Relaxed structures: P63/mmc Zr(0001) on Ibam SiS2(100)

6 cells of Zr(0001) on 1 of SiS2(100), with [1-100] along [001]; the film is strained by −1.4% and −2.2% in the plane and +1.2% along its normal. The learned potential PET-MAD placed the film on the substrate, for up to three pairs of terminations. DFT then relaxed up to 6 Å on each side of the interface, with the rest of the substrate held and the rest of the film rigid, and the same atoms of each slab alone.

The interface (28 S, 14 Si and 30 Zr atoms), relaxed in r2SCAN+rVV10:
72
Lattice="5.5245 0 0 0 9.4937 0 0 0 44.8" pbc="T T F"
S 0.016 1.127 6.875
S 2.779 8.351 6.866
Si 1.398 9.482 8.033
Si 4.161 9.481 8.034
S 2.78 1.13 9.188
S 0.018 8.331 9.18
S 0.009 3.623 9.73
S 2.771 5.868 9.737
Si 1.39 4.743 10.907
Si 4.152 4.742 10.906
S 2.772 3.606 12.067
S 0.009 5.869 12.076
S 0 1.128 12.535
S 2.762 8.365 12.535
Si 1.381 0 13.703
Si 4.143 0 13.703
S 2.762 1.128 14.87
S 0 8.365 14.87
S 0 3.619 15.325
S 2.762 5.875 15.325
Si 1.381 4.747 16.492
Si 4.143 4.747 16.492
S 2.762 3.619 17.66
S 0 5.875 17.66
S 0 1.128 18.115
S 2.762 8.365 18.115
Si 1.381 0 19.282
Si 4.143 0 19.282
S 2.762 1.128 20.45
S 0 8.365 20.45
S 0.107 3.636 20.913
S 2.871 5.956 20.934
Si 1.497 4.774 22.062
Si 4.26 4.797 22.066
S 2.887 3.62 23.191
S 0.126 5.936 23.21
S 0.96 0.869 23.924
S 3.687 8.469 24.565
Si 5.041 0.453 25.445
Si 2.455 0.62 25.502
S 2.474 5.909 25.92
S 4.961 3.743 25.952
Zr 3.571 7.927 27.149
Zr 3.902 1.731 27.502
Zr 1.109 3.134 27.617
Zr 0.772 6.395 27.594
Zr 3.652 4.773 27.826
Zr 0.993 0.058 27.865
Zr 4.508 0.02 30.13
Zr 1.966 7.836 30.133
Zr 1.957 1.724 30.22
Zr 4.718 3.139 30.197
Zr 1.734 4.834 30.196
Zr 4.68 6.526 30.164
Zr 0.949 0.068 32.827
Zr 3.712 1.65 32.827
Zr 0.949 3.233 32.827
Zr 3.712 4.815 32.827
Zr 0.949 6.397 32.827
Zr 3.712 7.979 32.827
Zr 4.644 0.065 35.45
Zr 1.881 1.647 35.45
Zr 4.644 3.229 35.45
Zr 1.881 4.812 35.45
Zr 4.644 6.394 35.45
Zr 1.881 7.976 35.45
Zr 0.946 0.065 37.904
Zr 3.709 1.647 37.904
Zr 0.946 3.23 37.904
Zr 3.709 4.812 37.904
Zr 0.946 6.394 37.904
Zr 3.709 7.976 37.904

The slab of Ibam SiS2(100) alone (28 S and 14 Si atoms), relaxed in r2SCAN+rVV10:
42
Lattice="5.5245 0 0 0 9.4937 0 0 0 33.6" pbc="T T F"
S 0.016 1.127 7.182
S 2.779 8.351 7.173
Si 1.398 9.482 8.34
Si 4.161 9.481 8.34
S 2.78 1.13 9.495
S 0.018 8.331 9.487
S 0.009 3.623 10.037
S 2.771 5.868 10.043
Si 1.39 4.743 11.213
Si 4.152 4.742 11.213
S 2.772 3.606 12.373
S 0.009 5.869 12.383
S 0 1.128 12.842
S 2.762 8.365 12.842
Si 1.381 0 14.009
Si 4.143 0 14.009
S 2.762 1.128 15.176
S 0 8.365 15.176
S 0 3.619 15.632
S 2.762 5.875 15.632
Si 1.381 4.747 16.799
Si 4.143 4.747 16.799
S 2.762 3.619 17.966
S 0 5.875 17.966
S 0 1.128 18.421
S 2.762 8.365 18.421
Si 1.381 0 19.589
Si 4.143 0 19.589
S 2.762 1.128 20.756
S 0 8.365 20.756
S 5.516 3.618 21.21
S 2.754 5.883 21.21
Si 1.372 4.751 22.377
Si 4.135 4.75 22.377
S 2.753 3.63 23.552
S 5.516 5.872 23.553
S 5.512 1.151 24.104
S 2.75 8.35 24.103
Si 1.369 0.003 25.258
Si 4.131 0.003 25.257
S 2.751 1.133 26.419
S 5.512 8.365 26.419

The strained slab of P63/mmc Zr(0001) alone (30 Zr atoms), relaxed in r2SCAN+rVV10:
30
Lattice="5.5245 0 0 0 9.4937 0 0 0 24" pbc="T T F"
Zr 1.046 0.186 6.918
Zr 3.797 1.758 6.921
Zr 1.049 3.335 6.918
Zr 3.809 4.933 6.918
Zr 1.034 6.505 6.921
Zr 3.81 8.081 6.918
Zr 4.736 0.174 9.356
Zr 1.972 1.758 9.364
Zr 4.736 3.341 9.355
Zr 1.974 4.921 9.354
Zr 4.735 6.505 9.365
Zr 1.974 8.088 9.354
Zr 1.024 0.177 12.003
Zr 3.787 1.759 12.003
Zr 1.024 3.341 12.003
Zr 3.787 4.923 12.003
Zr 1.024 6.506 12.003
Zr 3.787 8.088 12.003
Zr 4.719 0.174 14.626
Zr 1.956 1.756 14.626
Zr 4.719 3.338 14.626
Zr 1.956 4.92 14.626
Zr 4.719 6.503 14.626
Zr 1.956 8.085 14.626
Zr 1.021 0.174 17.08
Zr 3.784 1.756 17.08
Zr 1.021 3.338 17.08
Zr 3.784 4.921 17.08
Zr 1.021 6.503 17.08
Zr 3.784 8.085 17.08
